Relaxed structures from a DFT study of the reaction NH3(g) → NH2* + H* (dissociative adsorption) at neighbouring atoms of two dimers in one row (bare Si and bare Si) on otherwise H-covered Si(001)-2×1

They can include metastable forms and reference structures, such as a clean host or a free molecule. Learned potentials proposed many of the starting structures, and made any amorphous part.

A slab (H49NSi112), relaxed in r2SCAN+rVV10 with the first 64 atoms held:
162
Lattice="15.3748 0 0 0 15.3748 0 0 0 25" pbc="T T F"
H 1.922 0.789 6
H 5.766 0.789 6
H 9.609 0.789 6
H 13.453 0.789 6
H 1.922 3.055 6
H 5.766 3.055 6
H 9.609 3.055 6
H 13.453 3.055 6
H 1.922 4.633 6
H 5.766 4.633 6
H 9.609 4.633 6
H 13.453 4.633 6
H 1.922 6.899 6
H 5.766 6.899 6
H 9.609 6.899 6
H 13.453 6.899 6
H 1.922 8.476 6
H 5.766 8.476 6
H 9.609 8.476 6
H 13.453 8.476 6
H 1.922 10.742 6
H 5.766 10.742 6
H 9.609 10.742 6
H 13.453 10.742 6
H 1.922 12.32 6
H 5.766 12.32 6
H 9.609 12.32 6
H 13.453 12.32 6
H 1.922 14.586 6
H 5.766 14.586 6
H 9.609 14.586 6
H 13.453 14.586 6
Si 1.922 1.922 6.968
Si 5.766 1.922 6.968
Si 9.609 1.922 6.968
Si 13.453 1.922 6.968
Si 1.922 5.766 6.968
Si 5.766 5.766 6.968
Si 9.609 5.766 6.968
Si 13.453 5.766 6.968
Si 1.922 9.609 6.968
Si 5.766 9.609 6.968
Si 9.609 9.609 6.968
Si 13.453 9.609 6.968
Si 1.922 13.453 6.968
Si 5.766 13.453 6.968
Si 9.609 13.453 6.968
Si 13.453 13.453 6.968
Si 0 1.922 8.327
Si 3.844 1.922 8.327
Si 7.687 1.922 8.327
Si 11.531 1.922 8.327
Si 0 5.766 8.327
Si 3.844 5.766 8.327
Si 7.687 5.766 8.327
Si 11.531 5.766 8.327
Si 0 9.609 8.327
Si 3.844 9.609 8.327
Si 7.687 9.609 8.327
Si 11.531 9.609 8.327
Si 0 13.453 8.327
Si 3.844 13.453 8.327
Si 7.687 13.453 8.327
Si 11.531 13.453 8.327
Si 7.656 0 9.689
Si 11.557 -0.001 9.691
Si 15.339 -0.001 9.687
Si 3.871 3.843 9.681
Si 7.652 3.844 9.682
Si 11.559 3.846 9.688
Si 15.338 3.844 9.684
Si 3.877 7.687 9.682
Si 7.657 7.686 9.68
Si 11.571 7.683 9.679
Si 15.342 7.687 9.684
Si 3.875 11.534 9.68
Si 7.656 11.533 9.682
Si 11.571 11.535 9.678
Si 15.342 11.532 9.685
Si 3.883 15.372 9.691
Si 9.615 7.688 10.946
Si 9.619 11.552 10.943
Si 1.918 3.84 10.958
Si 9.601 3.841 10.966
Si 1.923 7.69 10.957
Si 1.923 11.534 10.956
Si 1.922 15.371 10.958
Si 9.604 15.362 10.974
Si 5.761 3.832 11.119
Si 13.449 3.841 11.13
Si 5.769 7.695 11.12
Si 13.454 7.692 11.128
Si 5.76 11.547 11.116
Si 13.455 11.536 11.127
Si 5.774 15.359 11.14
Si 13.448 15.368 11.131
Si 9.635 9.623 12.231
Si 1.919 1.918 12.274
Si 9.604 1.917 12.28
Si 1.915 5.765 12.269
Si 9.608 5.774 12.277
Si 1.927 9.612 12.272
Si 9.584 13.442 12.303
Si 1.922 13.452 12.278
Si 5.765 1.916 12.528
Si 13.447 1.918 12.531
Si 5.747 5.762 12.505
Si 13.455 5.769 12.527
Si 5.779 9.625 12.504
Si 13.453 9.615 12.529
Si 13.434 13.448 12.542
Si 5.799 13.44 12.558
Si 7.827 9.768 13.696
Si 0.106 1.917 13.768
Si 3.734 1.915 13.766
Si 7.791 1.893 13.775
Si 11.416 1.906 13.774
Si 7.764 5.736 13.763
Si 0.11 5.766 13.773
Si 3.729 5.759 13.76
Si 11.423 5.76 13.772
Si 0.114 9.614 13.766
Si 3.751 9.622 13.756
Si 11.416 9.66 13.759
Si 7.813 13.33 13.846
Si 11.399 13.425 13.786
Si 0.103 13.45 13.766
Si 3.744 13.45 13.762
Si 8.428 7.761 14.739
Si 10.82 7.714 14.941
Si 0.716 3.84 14.987
Si 3.124 3.838 14.983
Si 8.409 3.822 14.991
Si 10.816 3.836 14.989
Si 0.725 7.693 14.986
Si 3.137 7.694 14.965
Si 0.721 11.533 14.989
Si 3.129 11.535 14.986
Si 10.702 11.526 15.015
Si 8.385 15.327 14.987
Si 0.718 15.37 14.987
Si 3.126 15.368 14.986
Si 10.797 15.358 14.99
Si 8.276 11.478 15.304
H 11.395 11.503 16.342
H 0.185 -0.001 16.382
H 3.661 0.001 16.381
H 7.872 0.009 16.39
H 11.335 0.002 16.383
H 0.186 3.844 16.384
H 3.663 3.85 16.377
H 7.874 3.852 16.389
H 11.339 3.851 16.388
H 0.208 7.691 16.387
H 3.69 7.686 16.36
H 11.201 7.713 16.39
H 0.187 11.526 16.383
H 3.667 11.525 16.38
H 6.696 7.88 16.533
N 7.702 8.044 16.521
H 7.841 9.046 16.733
H 8.124 7.482 17.256
